Relaxed structures from a DFT study of NH2N adsorbed on Rh(111)

They can include metastable forms and reference structures, such as a clean host or a free molecule. Learned potentials proposed many of the starting structures, and made any amorphous part.

A slab (H2N2Rh64), relaxed in rev-vdW-DF2 with the first 32 atoms held:
68
Lattice="10.7803 0 0 -5.3901 9.336 0 0 0 22.5" pbc="T T F"
Rh 0 1.556 6
Rh 2.695 1.556 6
Rh 5.39 1.556 6
Rh 8.085 1.556 6
Rh -1.347 3.89 6
Rh 1.347 3.89 6
Rh 4.043 3.89 6
Rh 6.738 3.89 6
Rh -2.695 6.224 6
Rh 0 6.224 6
Rh 2.695 6.224 6
Rh 5.39 6.224 6
Rh -4.043 8.558 6
Rh -1.348 8.558 6
Rh 1.348 8.558 6
Rh 4.043 8.558 6
Rh 1.347 0.778 8.2
Rh 4.043 0.778 8.2
Rh 6.738 0.778 8.2
Rh 9.433 0.778 8.2
Rh 0 3.112 8.2
Rh 2.695 3.112 8.2
Rh 5.39 3.112 8.2
Rh 8.085 3.112 8.2
Rh -1.347 5.446 8.2
Rh 1.347 5.446 8.2
Rh 4.043 5.446 8.2
Rh 6.738 5.446 8.2
Rh -2.695 7.78 8.2
Rh 0 7.78 8.2
Rh 2.695 7.78 8.2
Rh 5.39 7.78 8.2
Rh 2.692 0.003 10.365
Rh 5.394 0.009 10.374
Rh 8.077 0.008 10.368
Rh 10.774 0.003 10.363
Rh 1.342 2.336 10.37
Rh 4.047 2.338 10.368
Rh 6.731 2.337 10.351
Rh 9.419 2.334 10.372
Rh -0.01 4.668 10.361
Rh 2.695 4.668 10.358
Rh 5.388 4.663 10.369
Rh 8.076 4.66 10.379
Rh -1.356 7.006 10.366
Rh 1.343 7.008 10.36
Rh 4.038 7.006 10.37
Rh 6.733 7.002 10.366
Rh -0.004 1.557 12.537
Rh 2.691 1.556 12.536
Rh -1.316 3.913 12.527
Rh 1.339 3.894 12.53
Rh 3.99 3.922 12.527
Rh -2.707 6.232 12.534
Rh -0.009 6.23 12.527
Rh 2.687 6.23 12.53
Rh 5.388 6.229 12.537
Rh 1.344 8.516 12.527
Rh -4.051 8.563 12.532
Rh -1.357 8.566 12.536
Rh 4.037 8.564 12.538
Rh 5.347 1.543 12.629
Rh 8.113 1.54 12.619
Rh 6.728 3.929 12.623
N 6.75 2.341 13.811
N 6.767 2.356 15.172
H 6.91 1.426 15.575
H 5.97 2.863 15.569

A slab (H2N2Rh64), relaxed in rev-vdW-DF2 with the first 32 atoms held:
68
Lattice="10.7803 0 0 -5.3901 9.336 0 0 0 22.5" pbc="T T F"
Rh 0 1.556 6
Rh 2.695 1.556 6
Rh 5.39 1.556 6
Rh 8.085 1.556 6
Rh -1.347 3.89 6
Rh 1.347 3.89 6
Rh 4.043 3.89 6
Rh 6.738 3.89 6
Rh -2.695 6.224 6
Rh 0 6.224 6
Rh 2.695 6.224 6
Rh 5.39 6.224 6
Rh -4.043 8.558 6
Rh -1.348 8.558 6
Rh 1.348 8.558 6
Rh 4.043 8.558 6
Rh 1.347 0.778 8.2
Rh 4.043 0.778 8.2
Rh 6.738 0.778 8.2
Rh 9.433 0.778 8.2
Rh 0 3.112 8.2
Rh 2.695 3.112 8.2
Rh 5.39 3.112 8.2
Rh 8.085 3.112 8.2
Rh -1.347 5.446 8.2
Rh 1.347 5.446 8.2
Rh 4.043 5.446 8.2
Rh 6.738 5.446 8.2
Rh -2.695 7.78 8.2
Rh 0 7.78 8.2
Rh 2.695 7.78 8.2
Rh 5.39 7.78 8.2
Rh 2.688 0.004 10.36
Rh 5.389 0.005 10.365
Rh 8.081 0.012 10.379
Rh 10.771 0.005 10.366
Rh 1.338 2.34 10.366
Rh 4.04 2.338 10.363
Rh 6.735 2.342 10.367
Rh 9.425 2.339 10.361
Rh -0.013 4.665 10.379
Rh 2.689 4.674 10.367
Rh 5.387 4.67 10.363
Rh 8.077 4.666 10.367
Rh -1.353 7.001 10.365
Rh 1.344 7.004 10.366
Rh 4.034 7.004 10.367
Rh 6.733 7.002 10.363
Rh 0.037 1.535 12.537
Rh 5.334 1.538 12.533
Rh 2.688 1.563 12.528
Rh 1.335 3.893 12.531
Rh 4.046 3.893 12.531
Rh -0.011 6.221 12.53
Rh 2.689 6.228 12.536
Rh 5.389 6.22 12.531
Rh -2.707 6.281 12.533
Rh -4.052 8.56 12.528
Rh -1.347 8.558 12.53
Rh 1.345 8.569 12.53
Rh 4.034 8.568 12.531
Rh 8.076 1.532 12.627
Rh -1.331 3.91 12.626
Rh 6.702 3.91 12.65
N 8.099 3.104 13.84
N 8.122 3.091 15.2
H 7.358 2.542 15.603
H 8.218 4.027 15.603

A slab (H2N2Rh64), relaxed in rev-vdW-DF2 with the first 32 atoms held:
68
Lattice="10.7803 0 0 -5.3901 9.336 0 0 0 22.5" pbc="T T F"
Rh 0 1.556 6
Rh 2.695 1.556 6
Rh 5.39 1.556 6
Rh 8.085 1.556 6
Rh -1.347 3.89 6
Rh 1.347 3.89 6
Rh 4.043 3.89 6
Rh 6.738 3.89 6
Rh -2.695 6.224 6
Rh 0 6.224 6
Rh 2.695 6.224 6
Rh 5.39 6.224 6
Rh -4.043 8.558 6
Rh -1.348 8.558 6
Rh 1.348 8.558 6
Rh 4.043 8.558 6
Rh 1.347 0.778 8.2
Rh 4.043 0.778 8.2
Rh 6.738 0.778 8.2
Rh 9.433 0.778 8.2
Rh 0 3.112 8.2
Rh 2.695 3.112 8.2
Rh 5.39 3.112 8.2
Rh 8.085 3.112 8.2
Rh -1.347 5.446 8.2
Rh 1.347 5.446 8.2
Rh 4.043 5.446 8.2
Rh 6.738 5.446 8.2
Rh -2.695 7.78 8.2
Rh 0 7.78 8.2
Rh 2.695 7.78 8.2
Rh 5.39 7.78 8.2
Rh 2.689 -0.001 10.371
Rh 1.336 2.329 10.358
Rh 4.044 2.327 10.358
Rh 6.742 2.327 10.378
Rh 9.418 2.326 10.38
Rh -0.008 4.67 10.363
Rh 2.689 4.674 10.362
Rh 5.385 4.669 10.366
Rh 8.079 4.67 10.364
Rh -1.351 7.006 10.364
Rh 1.348 7.006 10.371
Rh 4.034 7.008 10.368
Rh 6.73 7.006 10.363
Rh 0.012 9.332 10.381
Rh 2.688 9.332 10.352
Rh 5.366 9.331 10.381
Rh 0.017 1.574 12.523
Rh 2.685 1.554 12.528
Rh 5.352 1.576 12.525
Rh -1.346 3.912 12.528
Rh 1.341 3.885 12.526
Rh 4.029 3.886 12.526
Rh 6.721 3.916 12.529
Rh -2.704 6.235 12.531
Rh -0.018 6.221 12.532
Rh 2.689 6.179 12.522
Rh 5.389 6.217 12.532
Rh -4.063 8.561 12.537
Rh -1.346 8.558 12.536
Rh 8.076 1.626 12.587
Rh 1.33 8.543 12.644
Rh 4.044 8.543 12.649
N 2.681 8.774 14.077
N 8.07 0.794 14.528
H 7.218 1.004 15.067
H 8.919 1.009 15.067

A slab (H2N2Rh64), relaxed in rev-vdW-DF2 with the first 32 atoms held:
68
Lattice="10.7803 0 0 -5.3901 9.336 0 0 0 22.5" pbc="T T F"
Rh 0 1.556 6
Rh 2.695 1.556 6
Rh 5.39 1.556 6
Rh 8.085 1.556 6
Rh -1.347 3.89 6
Rh 1.347 3.89 6
Rh 4.043 3.89 6
Rh 6.738 3.89 6
Rh -2.695 6.224 6
Rh 0 6.224 6
Rh 2.695 6.224 6
Rh 5.39 6.224 6
Rh -4.043 8.558 6
Rh -1.348 8.558 6
Rh 1.348 8.558 6
Rh 4.043 8.558 6
Rh 1.347 0.778 8.2
Rh 4.043 0.778 8.2
Rh 6.738 0.778 8.2
Rh 9.433 0.778 8.2
Rh 0 3.112 8.2
Rh 2.695 3.112 8.2
Rh 5.39 3.112 8.2
Rh 8.085 3.112 8.2
Rh -1.347 5.446 8.2
Rh 1.347 5.446 8.2
Rh 4.043 5.446 8.2
Rh 6.738 5.446 8.2
Rh -2.695 7.78 8.2
Rh 0 7.78 8.2
Rh 2.695 7.78 8.2
Rh 5.39 7.78 8.2
Rh 2.693 0.006 10.367
Rh 10.773 0 10.368
Rh 1.346 2.336 10.366
Rh 4.036 2.335 10.368
Rh 6.734 2.334 10.363
Rh 9.429 2.333 10.365
Rh 0 4.674 10.367
Rh 2.691 4.681 10.38
Rh 5.382 4.672 10.364
Rh 8.079 4.671 10.361
Rh -1.348 7.004 10.364
Rh 1.347 7.008 10.363
Rh 4.037 7.008 10.364
Rh 6.731 7.008 10.364
Rh 0.002 9.334 10.376
Rh 2.693 9.334 10.367
Rh -0.014 1.55 12.529
Rh 2.687 1.559 12.535
Rh 5.387 1.556 12.533
Rh 8.076 1.613 12.534
Rh -1.346 3.889 12.529
Rh 1.343 3.899 12.529
Rh 4.032 3.901 12.533
Rh 6.728 3.892 12.53
Rh -2.701 6.231 12.528
Rh -0.05 6.208 12.534
Rh 5.431 6.201 12.536
Rh -4.061 8.56 12.532
Rh -1.351 8.561 12.531
Rh 2.7 6.2 12.627
Rh 1.311 8.587 12.635
Rh 4.058 8.568 12.637
N 2.656 7.775 13.841
N 2.634 7.762 15.2
H 3.418 7.242 15.604
H 2.5 8.693 15.604
